Relaxed structures: Ir3Zn on amorphous HfO2

The learned potential PET-MAD made the oxide and the electrode by melting and quenching. DFT then relaxed the atoms toward forces of 0.1 eV/Å.

A periodic stack of oxide and electrode (Hf42Ir63O84Zn21), relaxed in r2SCAN:
210
Lattice="10.5 0 0 0 10.5 0 0 0 27.0059" pbc="T T T"
O 8.384 3.006 0.152
Hf 3.574 5.775 0.219
Hf 5.024 0.125 0.382
O 0.75 2.202 0.94
O 6.532 9.191 0.95
O 10.252 7.626 1.124
Hf 6.527 7.039 1.161
O 10.472 4.632 1.465
O 8.613 0.718 1.575
O 3.021 4.3 1.618
O 5.048 5.839 1.711
O 2.689 6.963 1.696
O 1.402 10.041 1.671
O 4.158 9.56 1.883
Hf 9.897 9.515 2.001
O 5.566 1.178 2.127
Hf 1.435 3.42 2.419
O 8.151 6.488 2.402
Hf 10.228 6.198 2.702
Hf 2.64 8.72 2.764
O 6.073 7.739 3.093
Hf 6.317 9.736 3.055
Hf 8.7 1.929 3.231
O 8.341 8.981 3.216
Hf 3.607 5.533 3.28
O 0.585 7.996 3.427
O 1.555 5.209 3.514
O 2.498 2.025 3.559
O 10.048 0.339 3.657
Hf 4.51 1.862 3.696
O 4.928 3.854 3.664
O 10.439 2.984 3.776
O 7.402 0.78 4.137
O 7.679 3.515 4.17
O 3.468 7.395 4.237
Hf 7.671 7.233 4.372
O 4.809 10.444 4.391
O 9.274 5.736 4.516
O 2.003 9.887 4.473
Hf 1.005 1.163 4.948
O 6.837 9.082 5.2
Hf 6.099 4.035 5.417
O 6.117 6.145 5.389
Hf 0.812 8.501 5.417
Hf 8.691 10.196 5.425
Hf 9.295 3.895 5.535
O 3.662 5.032 5.487
O 9.27 8.196 5.55
O 9.467 1.831 5.59
O 5.313 2.125 5.624
Hf 4.127 7.006 6.197
O 0.196 10.216 6.232
Hf 5.68 10.493 6.253
O 2.213 2.05 6.359
O 0.583 4.529 6.37
O 2.111 7.643 6.625
O 7.695 3.925 6.749
Hf 2.466 4 6.754
O 4.802 8.791 6.894
O 7.555 0.248 6.989
Zn 0.13 5.774 7.792
Zn 2.854 1.48 8.239
Zn 2.292 8.14 8.598
Zn 7.716 1.133 8.696
Ir 3.69 5.903 8.761
Zn 5.193 8.163 8.767
Ir 4.809 3.566 8.939
Ir 7.524 3.692 8.986
Zn 9.857 8.245 9.129
Ir 8.677 6.063 9.286
Ir 5.176 0.882 9.44
Ir 2.171 3.849 9.362
Ir 6.17 5.853 9.498
Zn 10.125 3.909 9.608
Ir 1.198 6.157 10.025
Ir 2.807 10.272 10.096
Ir 7.45 8.248 10.219
Ir 0.904 1.736 10.501
Ir 9.522 10.27 10.642
Ir 3.514 2.258 10.859
Ir 8.773 2.219 10.971
Ir 3.43 7.265 10.962
Ir 1.086 8.651 10.958
Ir 5.005 9.27 11.04
Ir 7.091 0.251 11.095
Ir 6.175 2.744 11.12
Ir 4.23 4.764 11.312
Ir 7.926 4.713 11.397
Ir 9.56 6.849 11.638
Zn 1.6 4.1 11.929
Zn 6.077 6.79 11.852
Ir 2.307 0.938 12.616
Ir 8.188 8.873 12.602
Ir 5.007 0.855 12.675
Ir 1.443 6.694 12.677
Ir 10.455 2.089 12.913
Ir 0.226 9.998 12.929
Ir 3.005 8.958 12.978
Ir 9.964 4.692 13.194
Ir 3.601 3.1 13.35
Zn 5.947 4.577 13.297
Ir 7.908 2.869 13.484
Ir 3.991 6.445 13.46
Ir 5.673 8.734 13.469
Ir 7.991 6.326 13.699
Ir 7.229 0.371 13.975
Ir 10.068 7.89 14.126
Ir 1.748 4.499 14.636
Ir 3.646 0.47 14.834
Ir 5.617 2.393 14.878
Zn 9.748 0.388 15.242
Ir 7.717 8.588 15.207
Zn 1.659 1.883 15.336
Ir 9.974 3.094 15.285
Ir 5.931 6.574 15.338
Ir 1.805 6.988 15.317
Ir 3.991 8.441 15.333
Ir 1.471 9.553 15.269
Ir 4.268 4.511 15.427
Ir 7.555 4.451 15.645
Ir 9.987 5.693 15.608
Ir 7.813 1.885 16.171
Ir 5.799 0.235 16.373
Ir 10.072 8.187 16.72
Ir 3.779 1.869 16.984
Ir 3.908 6.565 17.115
Ir 8.001 6.674 17.114
Ir 5.856 8.407 17.201
Ir 1.56 5.359 17.266
Ir 8.266 9.981 17.284
Ir 3.28 9.905 17.351
Zn 9.226 4.197 17.603
Zn 6.013 5.122 17.688
Ir 1.177 2.963 17.811
Ir 0.455 10.26 17.902
Zn 6.062 2.349 17.977
Ir 3.656 4.1 17.987
Ir 1.791 7.911 17.997
Zn 9.504 1.725 18.07
Zn 10.163 6.412 18.641
Zn 2.237 1.015 19.075
Zn 7.549 8.197 19.145
Zn 4.25 8.419 19.229
Zn 2.978 6.125 19.489
O 5.753 1.919 19.973
Hf 4.141 3.109 20.285
O 8.067 10.111 20.319
O 10.229 5.33 20.456
Hf 0.781 3.613 20.632
O 5.269 9.242 20.73
O 7.321 7.053 20.771
Hf 9.979 10.489 20.814
O 2.721 1.817 20.922
O 2.609 4.56 20.935
O 4.383 6.812 20.958
Hf 6.391 0.374 21.072
O 10.008 2.018 21.077
O 1.371 9.973 21.518
Hf 8.892 6.174 21.733
O 5.128 4.179 21.762
O 9.737 8.34 21.761
Hf 5.923 7.803 22.032
O 8.296 4.257 22.262
O 7.288 1.689 22.408
Hf 3.713 5.619 22.457
Hf 2.906 0.475 22.58
O 4.865 0.719 22.587
Hf 1.126 8.256 22.622
O 0.622 3.567 22.743
O 1.924 6.431 22.797
O 9.537 0.304 22.925
Hf 6.566 3.493 22.94
O 6.813 9.541 22.86
Hf 9.442 2.352 23.253
O 7.656 7.107 23.318
O 2.92 9.068 23.348
O 10.023 6.232 23.411
O 4.722 7.054 23.577
Hf 8.72 8.96 23.767
O 3.094 4.331 23.884
O 2.445 1.43 24.185
Hf 1.067 5.024 24.213
Hf 6.242 0.656 24.292
O 0.285 8.759 24.282
O 5.293 2.566 24.419
O 6.804 4.749 24.467
O 7.788 2.288 24.648
O 9.633 4.018 24.716
Hf 8.479 5.937 24.971
Hf 3.724 8.223 25.121
O 7.878 10.211 25.096
Hf 3.407 2.854 25.292
O 4.937 9.906 25.365
O 8.871 7.824 25.526
O 10.311 1.648 25.644
O 2.332 6.677 25.649
O 1.714 3.847 25.903
O 10.419 5.827 25.987
Hf 6.627 3.608 26.132
Hf 0.381 7.853 26.227
O 2.147 9.201 26.163
Hf 8.564 0.976 26.53
O 6.39 1.387 26.489
O 4.66 4.111 26.453
O 4.834 7.264 26.562
Hf 10.292 3.655 26.682
O 7.37 5.572 26.745
Hf 1.386 0.512 26.824
O 3.33 1.302 26.813
O 10.047 9.903 26.911

A periodic stack of oxide and electrode (Hf42Ir63O84Zn21), relaxed in r2SCAN:
210
Lattice="10.5 0 0 0 10.5 0 0 0 26.6007" pbc="T T T"
O 6.941 8.901 0.15
Hf 7.824 0.233 0.344
Hf 5.593 3.28 0.283
O 9.531 7.878 0.292
O 4.501 1.536 0.542
O 7.31 2.12 0.755
O 1.301 5.715 0.816
Hf 2.835 7.414 0.832
O 4.159 8.999 0.918
O 4.076 3.992 1.426
O 9.543 10.277 1.379
O 2.426 0.507 1.72
O 9.727 3.143 1.701
O 7.112 6.884 1.804
Hf 0.43 1.293 1.893
Hf 5.862 8.536 1.94
O 6.396 4.165 2.072
Hf 10.216 8.38 2.152
O 6.835 10.333 2.164
Hf 3.487 2.126 2.265
O 1.672 2.921 2.284
Hf 0.388 4.672 2.431
O 4.18 6.907 2.446
O 1.688 8.014 2.433
O 9.731 6.428 2.613
Hf 7.921 3 2.764
Hf 4.787 5.035 3.093
O 2.076 5.302 3.448
O 0.857 0.256 3.636
O 9.085 1.417 3.552
O 8.993 8.664 3.699
O 4.015 0.86 3.826
Hf 7.912 6.714 3.791
O 8.495 4.577 3.897
O 6.521 8.425 3.868
O 4.075 3.329 3.955
O 6.673 1.954 4.062
Hf 7.522 10.334 4.145
Hf 2.626 7.204 4.216
O 0.265 3.736 4.365
O 6.191 5.679 4.397
Hf 2.497 0.008 4.916
Hf 2.25 4.018 5.114
O 1.001 7.769 5.084
O 3.594 8.776 5.073
Hf 10.309 1.372 5.225
O 3.729 5.703 5.165
Hf 5.052 1.828 5.297
O 1.883 2.022 5.346
O 6.148 0.009 5.621
O 8.922 6.718 5.607
O 8.934 10.338 5.65
Hf 9.492 4.591 5.82
Hf 9.949 8.574 6.051
O 0.864 10.244 6.166
O 1.053 5.069 6.329
O 3.817 0.546 6.431
Hf 5.515 5.397 6.403
O 4.407 3.46 6.46
O 7.403 4.534 6.473
O 9.648 2.714 6.564
O 5.538 7.34 6.554
Hf 5.024 9.22 6.739
Zn 1.483 6.202 7.827
Zn 8.241 6.641 7.845
Zn 1.32 9.958 8.048
Zn 3.716 3.131 8.302
Zn 7.64 4.075 8.349
Zn 10.223 2.82 8.625
Ir 7.634 9.056 8.573
Ir 3.744 0.309 8.691
Ir 10.171 8.046 8.66
Ir 6.346 0.793 8.999
Ir 2.965 8.241 8.966
Zn 9.492 0.248 9.121
Ir 6.085 6.475 9.192
Ir 9.9 5.324 9.329
Ir 3.681 5.604 9.397
Ir 5.338 8.972 9.735
Ir 1.431 1.254 9.783
Ir 5.643 3.714 9.953
Ir 1.681 3.928 9.978
Ir 8.02 2.421 10.225
Ir 1.49 6.562 10.323
Zn 0.914 9.237 10.647
Ir 3.638 2.253 10.685
Ir 7.704 5.142 10.73
Zn 7.961 7.755 10.694
Zn 7.684 10.283 10.912
Ir 3.382 10.181 11.098
Ir 3.786 7.518 11.298
Ir 9.886 3.752 11.525
Ir 9.916 1.02 11.635
Ir 5.962 1.662 11.623
Zn 5.412 5.658 11.726
Ir 9.794 6.353 11.915
Ir 1.508 2.402 12.171
Ir 6.087 8.887 12.404
Ir 1.566 5.009 12.5
Ir 9.475 9.046 12.482
Ir 1.478 7.681 12.734
Zn 7.585 3.55 12.771
Zn 4.001 3.826 12.825
Zn 7.423 6.689 12.99
Ir 1.391 10.351 13.021
Ir 3.711 1.217 13.164
Ir 7.867 0.577 13.348
Ir 3.633 8.977 13.516
Ir 3.661 6.337 13.631
Ir 9.962 2.181 13.922
Ir 9.784 4.754 13.988
Ir 5.858 2.378 14.171
Ir 5.867 5.006 14.329
Ir 10.059 7.332 14.399
Ir 2.186 3.1 14.596
Ir 7.907 8.794 14.615
Ir 5.628 10.278 14.57
Ir 5.549 7.678 14.907
Ir 1.562 5.635 14.986
Ir 1.442 8.898 15.153
Zn 7.951 6.057 15.395
Ir 1.123 0.919 15.488
Ir 8.067 3.43 15.469
Ir 8.969 0.463 15.713
Ir 3.802 1.292 15.731
Ir 3.184 7.219 16.202
Ir 4.861 3.541 16.31
Ir 6.574 1.353 16.448
Ir 0.243 3.637 16.397
Ir 9.683 8.549 16.715
Ir 5.23 5.981 16.922
Ir 2.707 4.598 16.956
Ir 5.463 9.459 16.959
Zn 0.44 6.19 17.231
Ir 7.288 7.7 17.206
Ir 8.74 5.083 17.648
Ir 0.109 0.275 17.684
Ir 2.179 2.059 17.668
Ir 8.795 2.297 17.666
Ir 1.537 8.511 17.745
Ir 3.294 10.179 17.785
Zn 6.633 3.86 17.922
Ir 7.982 10.177 17.928
Zn 4.845 1.808 18.192
Zn 2.65 6.423 18.711
Zn 9.38 7.298 18.975
Zn 6.428 6.324 19.208
O 9.469 2.381 19.663
O 2.066 2.544 19.837
O 7.249 9.74 19.935
O 5.248 1.674 20.075
Hf 8.734 4.45 20.106
Hf 7.869 1.157 20.323
Hf 3.284 0.932 20.411
O 5.256 4.637 20.531
O 2.469 5.918 20.647
O 5.332 7.443 20.567
O 7.823 6.132 20.801
O 1.299 0.295 20.939
O 7.425 3.117 20.879
Hf 0.506 2.233 20.982
O 0.059 4.367 20.971
O 10.12 7.498 21.011
Hf 5.76 9.323 21.192
O 3.932 9.862 21.408
Hf 4.25 6.04 21.486
Hf 5.538 3.032 21.717
O 9.264 0.923 21.874
Hf 0.848 5.976 21.939
Hf 0.447 9.265 21.913
O 6.618 0.737 22.028
O 3.732 2.137 22.151
O 1.839 7.901 22.332
Hf 8.16 7.106 22.545
O 1.145 2.379 22.876
O 4.422 4.464 22.9
O 6.561 8.55 22.87
O 9.288 8.83 23.004
O 9.424 5.578 23.078
O 1.857 5.088 23.438
O 6.819 5.725 23.428
O 4.255 7.056 23.358
O 6.811 2.913 23.521
Hf 7.867 1.163 23.568
Hf 2.892 3.15 23.764
O 0.958 9.878 23.878
O 9.231 2.605 24.25
Hf 2.619 8.05 24.227
Hf 8.208 4.363 24.254
O 0.67 7.194 24.534
Hf 5.058 5.551 24.603
Hf 0.512 1.51 24.678
O 2.729 1.384 24.79
O 8.122 7.714 24.771
Hf 5.993 8.836 24.815
O 4.064 9.396 24.838
O 6.722 0.249 25.015
Hf 9.95 8.744 24.988
O 9.23 0.215 25.183
O 1.213 3.423 25.271
O 4.332 3.784 25.307
Hf 0.91 5.351 25.469
O 3.059 6.456 25.587
O 6.796 4.716 25.836
O 9.32 5.292 25.787
O 5.777 7.034 25.804
O 1.88 8.802 26.234
Hf 2.994 0.146 26.386
O 0.936 0.968 26.533
Hf 7.814 6.666 26.485

A periodic stack of oxide and electrode (Hf42Ir63O84Zn21), relaxed in r2SCAN:
210
Lattice="10.5 0 0 0 10.5 0 0 0 26.3383" pbc="T T T"
Hf 2.921 7.013 0.134
O 1.075 0.44 0.202
O 6.005 0.501 0.216
Hf 0.937 4.325 0.513
O 7.676 2.472 0.841
O 9.543 5.474 0.914
Hf 6.875 9.303 0.874
O 6.859 5.25 1.119
O 8.033 7.579 1.207
O 4.632 2.787 1.296
O 10.112 2.962 1.314
Hf 10.244 7.382 1.449
O 2.732 8.698 1.357
Hf 10.197 0.899 1.59
O 1.521 6.13 1.552
O 4.311 6.288 1.576
O 3.596 0.513 1.767
Hf 6.132 1.618 1.955
Hf 8.409 4.041 2.024
O 2.285 3.741 2.088
O 9.945 9.364 2.092
O 5.475 8.59 2.176
O 7.463 10.429 2.428
Hf 6.115 6.653 2.55
O 1.222 1.37 2.759
Hf 3.104 5.442 3.039
Hf 3.171 2.157 3.051
Hf 3.649 9.301 3.098
O 7.317 2.7 3.258
O 10.001 7.08 3.475
O 9.49 0.972 3.628
O 7.136 5.182 3.567
O 2.558 7.651 3.622
O 5.04 1.074 3.651
O 4.276 3.804 3.837
Hf 8.702 9.451 3.837
O 9.509 4.231 3.851
O 7.549 7.781 4.003
O 4.808 6.237 4.182
O 2.619 0.028 4.279
O 1.706 5.387 4.452
Hf 0.802 0.81 4.678
Hf 8.466 6.067 4.819
Hf 1.058 7.386 4.923
Hf 8.25 2.219 4.963
O 2.072 2.583 5.031
O 4.888 9.075 4.954
O 0.047 9.336 4.962
O 7.618 0.205 5.215
Hf 5.771 4.379 5.189
Hf 0.507 4.092 5.392
Hf 5.551 0.51 5.467
O 6.279 2.424 5.696
O 10.133 2.201 5.763
O 7.996 4.192 5.898
O 10.205 6.039 5.906
O 6.566 6.284 6.038
Hf 4.695 7.434 6.017
O 2.63 7.354 6.227
O 3.963 1.137 6.467
O 4.338 4.424 6.629
Hf 3.072 2.877 7.064
O 1.402 4.054 7.187
Zn 8.297 4.507 7.761
Zn 7.308 7.153 7.892
Zn 3.871 10.211 7.962
Zn 2.401 7.525 8.144
Zn 0.99 9.776 8.233
Zn 6.441 9.857 8.377
Zn 4.016 5.509 8.463
Ir 8.938 9.322 8.593
Ir 4.912 7.952 8.662
Zn 0.729 4.809 8.927
Zn 7.771 1.227 9.158
Ir 2.429 1.322 9.34
Ir 10.296 1.012 9.511
Ir 5.141 1.444 9.455
Zn 6.627 3.447 9.592
Zn 0.142 7.574 9.626
Ir 9.248 3.295 9.717
Ir 8.726 5.9 9.791
Ir 6.03 5.849 9.894
Ir 3.682 3.546 9.971
Ir 2.717 9.178 10.061
Ir 2.302 6.291 10.387
Ir 7.182 8.166 10.36
Ir 1.252 3.017 10.912
Ir 9.27 9.615 11.036
Ir 5.311 9.966 11.008
Ir 4.49 7.508 11.279
Ir 1.231 0.467 11.645
Zn 0.218 5.308 11.614
Zn 3.654 1.54 11.733
Zn 9.097 1.665 11.73
Ir 6.516 1.732 11.861
Ir 5.519 4.128 11.882
Ir 8.232 4.289 11.947
Ir 0.826 8.448 12.047
Ir 9.007 7.115 12.175
Ir 2.967 4.532 12.282
Ir 6.548 6.418 12.39
Ir 3.189 9.412 12.604
Ir 7.324 9.341 12.692
Ir 2.607 6.886 13.214
Ir 5.127 0.3 13.542
Ir 1.791 2.377 13.458
Ir 9.921 10.373 13.481
Ir 5.122 8.094 13.758
Ir 9.648 2.812 13.875
Ir 4.334 2.857 13.959
Ir 4.859 5.431 14.002
Zn 7.706 0.896 14.094
Ir 6.952 3.418 14.097
Ir 1.093 4.902 14.114
Ir 8.97 5.279 14.291
Ir 0.084 7.356 14.281
Ir 7.724 7.535 14.611
Zn 1.522 9.492 14.616
Ir 3.157 0.893 15.222
Ir 0.524 1.333 15.511
Ir 3.017 6.043 15.727
Zn 9.513 9.294 15.737
Ir 6.118 9.536 15.692
Ir 5.782 1.592 15.804
Ir 2.442 3.415 15.897
Ir 3.619 8.685 15.858
Ir 5.629 6.871 16.098
Ir 8.407 2.115 16.166
Ir 5.061 4.163 16.213
Ir 10.303 4.079 16.301
Ir 7.627 4.638 16.459
Ir 9.49 6.545 16.543
Ir 1.291 7.768 16.733
Ir 7.697 8.248 17.21
Ir 1.877 10.304 17.232
Ir 7.187 0.307 17.62
Ir 9.762 0.446 17.63
Ir 3.832 1.618 17.699
Ir 1.577 5.284 17.722
Ir 1.221 2.329 17.923
Zn 4.743 9.645 17.913
Ir 3.683 7.084 18.039
Ir 6.359 2.842 18.115
Zn 5.99 5.666 18.248
Zn 9.104 2.997 18.411
Ir 3.863 4.149 18.448
Zn 9.802 8.486 18.583
O 0.913 5.662 19.72
O 0.73 9.219 19.765
O 6.896 5.995 19.899
O 1.011 1.88 20.051
O 3.111 7.567 20.096
O 6.529 2.2 20.202
O 9.335 3.715 20.225
Hf 4.408 2.161 20.35
O 3.052 3.667 20.621
Hf 0.886 3.849 20.602
O 9.367 7.673 20.577
Hf 7.414 4.125 20.656
Hf 4.056 5.662 20.723
Hf 1.001 7.431 20.846
Hf 4.415 8.999 20.838
O 6.398 9.543 20.848
O 3.419 0.317 20.904
Hf 0.611 0.219 21.098
Hf 7.491 7.477 21.095
O 9.154 0.474 21.412
O 5.467 4.403 21.569
Hf 7.234 0.907 21.747
O 5.138 7.182 21.755
O 2.491 5.846 21.93
O 8.001 5.613 22.134
O 1.594 9.003 22.108
O 5.075 1.588 22.312
O 7.498 2.92 22.478
O 0.517 4.168 22.576
O 0.254 6.887 22.75
O 1.535 1.29 22.755
O 4.388 9.331 22.889
O 7.162 8.167 22.993
Hf 3.471 0.58 23.07
Hf 6.135 4.148 23.497
Hf 9.557 5.367 23.509
O 7.31 0.306 23.701
O 3.959 3.978 23.809
Hf 2.217 5.018 23.776
Hf 5.264 7.804 23.92
Hf 1.075 8.274 24.033
O 10.185 9.783 23.975
O 2.788 6.952 24.3
Hf 8.352 9.113 24.345
O 5.839 5.945 24.531
O 2.205 9.946 24.478
Hf 0.71 1.197 24.653
O 8.044 4.623 24.683
O 9.066 7.145 24.723
O 9.452 1.958 24.894
O 3.785 1.224 25.035
O 5.939 2.877 25.03
O 0.514 5.146 24.975
Hf 7.538 1.597 25.342
O 6.717 8.193 25.43
O 1.76 2.841 25.456
Hf 3.941 3.111 25.734
O 4.224 8.518 25.651
Hf 7.549 6.219 25.827
O 2.919 4.959 25.977
O 0.945 7.85 26.067
O 8.43 10.236 26.092
Hf 3.106 10.155 26.335

A periodic stack of oxide and electrode (Hf42Ir63O84Zn21), relaxed in r2SCAN:
210
Lattice="10.5 0 0 0 10.5 0 0 0 26.377" pbc="T T T"
Hf 5.59 4.491 0.239
O 4.526 0.396 0.254
Hf 2.995 1.856 0.488
Hf 3.399 7.048 0.477
Hf 7.305 7.222 0.562
O 1.075 1.272 0.749
O 7.052 10.413 0.885
O 9.221 6.216 1.101
O 5.364 7.854 1.079
O 8.867 3.006 1.274
O 1.684 6.292 1.436
O 0.505 9.335 1.384
Hf 7.114 1.83 1.614
O 4.225 5.491 1.647
O 6.925 5.452 1.682
O 3.041 8.716 1.667
Hf 9.035 9.689 1.765
Hf 4.88 9.691 1.882
O 2.947 3.156 2.083
O 5.595 3.225 2.084
Hf 9.067 4.73 2.417
O 7.8 8.191 2.366
O 3.227 0.619 2.562
O 8.56 0.908 2.749
Hf 2.384 5.043 2.807
O 0.437 3.945 2.899
O 5.801 0.864 3.045
Hf 1.656 9.8 3.05
Hf 5.813 5.066 3.372
Hf 4.228 2.269 3.546
O 9.875 9.247 3.635
O 7.662 4.103 3.738
O 4.848 9.06 3.833
O 0.781 0.949 4.001
O 9.37 6.05 3.953
O 3.975 5.805 4.184
Hf 8.375 7.808 4.282
Hf 0.801 2.833 4.543
O 1.453 5.722 4.518
O 6.535 6.69 4.529
O 2.788 3.45 4.583
O 5.499 3.57 4.723
Hf 9.083 0.534 4.762
O 1.976 8.924 4.804
O 7.609 9.552 4.806
O 9.406 2.569 5.093
Hf 5.819 10.454 5.118
Hf 4.828 7.58 5.204
O 4.242 1.209 5.295
O 7.264 1.36 5.581
Hf 7.425 3.337 5.693
Hf 10.269 5.763 5.784
Hf 2.796 5.129 6.029
O 9.562 7.669 5.973
O 0.957 4.036 6.329
O 9.915 10.228 6.348
Hf 0.795 8.775 6.406
O 5.437 9.004 6.377
O 8.708 4.728 6.495
O 3.838 6.721 6.678
O 1.243 6.74 6.867
Zn 4.276 2.148 6.953
Ir 6.21 3.747 8.269
Zn 8.989 10.087 8.37
Ir 1.042 3.993 8.47
Ir 3.643 4 8.502
Ir 8.896 3.979 8.492
Zn 3.999 6.694 8.641
Ir 2.386 1.661 8.719
Ir 10.358 1.776 8.846
Zn 0.693 6.738 8.784
Ir 1.184 9.912 8.83
Ir 7.663 1.78 9.127
Ir 6.428 10.047 9.129
Ir 3.774 9.972 9.196
Ir 6.468 6.14 9.274
Ir 4.969 1.779 9.443
Ir 9.013 6.147 10.054
Ir 2.283 5.417 10.252
Ir 7.661 8.326 10.312
Ir 10.19 8.575 10.337
Zn 5.044 8.025 10.549
Ir 2.421 8.067 10.456
Ir 7.534 3.986 10.649
Ir 10.299 3.72 10.749
Ir 4.927 4.71 10.685
Zn 2.224 0.422 11.015
Ir 3.033 2.978 11.011
Ir 9.941 0.778 11.122
Ir 4.957 0.092 11.422
Zn 7.462 0.458 11.424
Zn 0.4 6.578 11.697
Ir 6.776 6.296 11.838
Ir 5.688 2.602 11.95
Zn 3.55 6.293 12.285
Ir 8.947 9.107 12.546
Ir 1.031 9.232 12.486
Ir 1.002 2.094 12.608
Zn 9.015 5.04 12.652
Ir 6.367 8.827 12.748
Ir 8.159 2.51 12.766
Ir 1.574 4.61 12.797
Ir 3.676 8.798 12.882
Ir 3.481 1.332 13.07
Zn 4.189 3.921 13.456
Zn 9.624 0.668 13.805
Ir 6.104 1.01 13.936
Ir 6.703 4.517 13.938
Ir 1.516 7.117 13.898
Ir 8.038 7.125 13.943
Ir 5.331 6.822 13.983
Ir 10.073 3.415 14.431
Ir 1.574 0.403 14.59
Ir 2.113 3.026 14.858
Ir 10.458 8.908 14.922
Zn 3.065 5.594 15.032
Zn 10.098 5.871 15.026
Ir 5.216 9.298 15.012
Ir 7.886 9.561 15.337
Ir 8.098 1.858 15.395
Zn 2.836 8.718 15.396
Ir 3.929 1.236 15.571
Ir 5.794 3.005 15.886
Ir 8.23 4.303 16.159
Ir 5.481 5.491 16.168
Zn 10.449 1.624 16.375
Ir 7.755 6.807 16.356
Ir 6.163 0.505 16.719
Ir 1.208 7.163 16.66
Ir 0.695 4.004 16.812
Ir 3.484 3.944 16.964
Ir 1.176 9.963 17.051
Ir 5.662 7.965 17.163
Ir 9.512 8.515 17.302
Ir 3.566 6.62 17.4
Zn 2.168 1.783 17.538
Ir 3.841 9.955 17.456
Ir 8.58 0.358 17.555
Ir 9.67 5.995 17.773
Zn 4.729 2.031 18.256
Zn 9.134 3.649 18.573
Zn 1.743 5.316 18.556
Ir 7.639 7.634 18.788
Zn 2.398 8.432 18.865
Ir 6.104 9.758 18.93
O 9.2 1.704 19.135
Hf 10.427 0.02 19.635
O 0.775 8.775 19.988
O 5.475 2.286 20.096
Hf 7.393 1.595 20.215
O 7.861 3.636 20.196
O 1.649 5.845 20.483
O 3.587 8.024 20.517
O 5.756 5.601 20.595
Hf 3.898 6.05 20.699
Hf 10.493 7.072 20.692
O 8.429 7.46 20.751
O 3.254 4.041 20.866
O 6.246 10.269 20.949
O 3.176 0.86 20.978
O 8.808 10.387 20.952
Hf 7.63 5.364 21.238
Hf 4.277 9.706 21.321
O 0.648 0.794 21.418
Hf 1.26 4.077 21.573
O 9.782 5.314 21.602
Hf 4.293 2.522 21.682
Hf 7.421 8.861 21.928
O 7.537 1.781 22.265
O 10.266 2.984 22.354
O 0.64 7.672 22.405
Hf 9.488 1.101 22.627
O 6.953 6.942 22.663
O 3.814 6.387 22.784
Hf 2.11 0.711 22.914
O 2.469 2.775 22.893
O 5.455 8.917 22.921
O 2.792 9.287 22.866
O 4.298 0.838 23.071
O 7.695 4.406 23.079
O 1.365 5.06 23.234
O 5.129 3.451 23.284
O 8.467 9.763 23.393
Hf 2.13 7.428 23.613
Hf 9.611 4.605 23.689
O 0.349 0.512 24.028
Hf 6.847 2.673 24.009
Hf 5.541 6.975 24.097
O 9.619 6.484 24.328
O 8.978 2.463 24.463
Hf 2.936 4.232 24.535
O 6.387 0.72 24.6
Hf 4.597 10.095 24.642
O 3.863 8.121 25.021
O 2.628 0.351 25.082
O 6.458 8.496 25.238
O 4.414 5.59 25.304
O 2.066 6.024 25.328
O 1.112 8.264 25.261
Hf 7.809 9.966 25.275
O 6.768 5.889 25.505
O 1.704 3.043 25.574
O 10.179 4.496 25.7
Hf 0.828 10.131 25.85
O 4.14 3.189 25.881
Hf 0.065 6.549 26.018
O 6.774 2.926 26.088
O 9.39 0.462 26.249
Hf 10.18 2.547 26.169
O 8.869 8.459 26.321
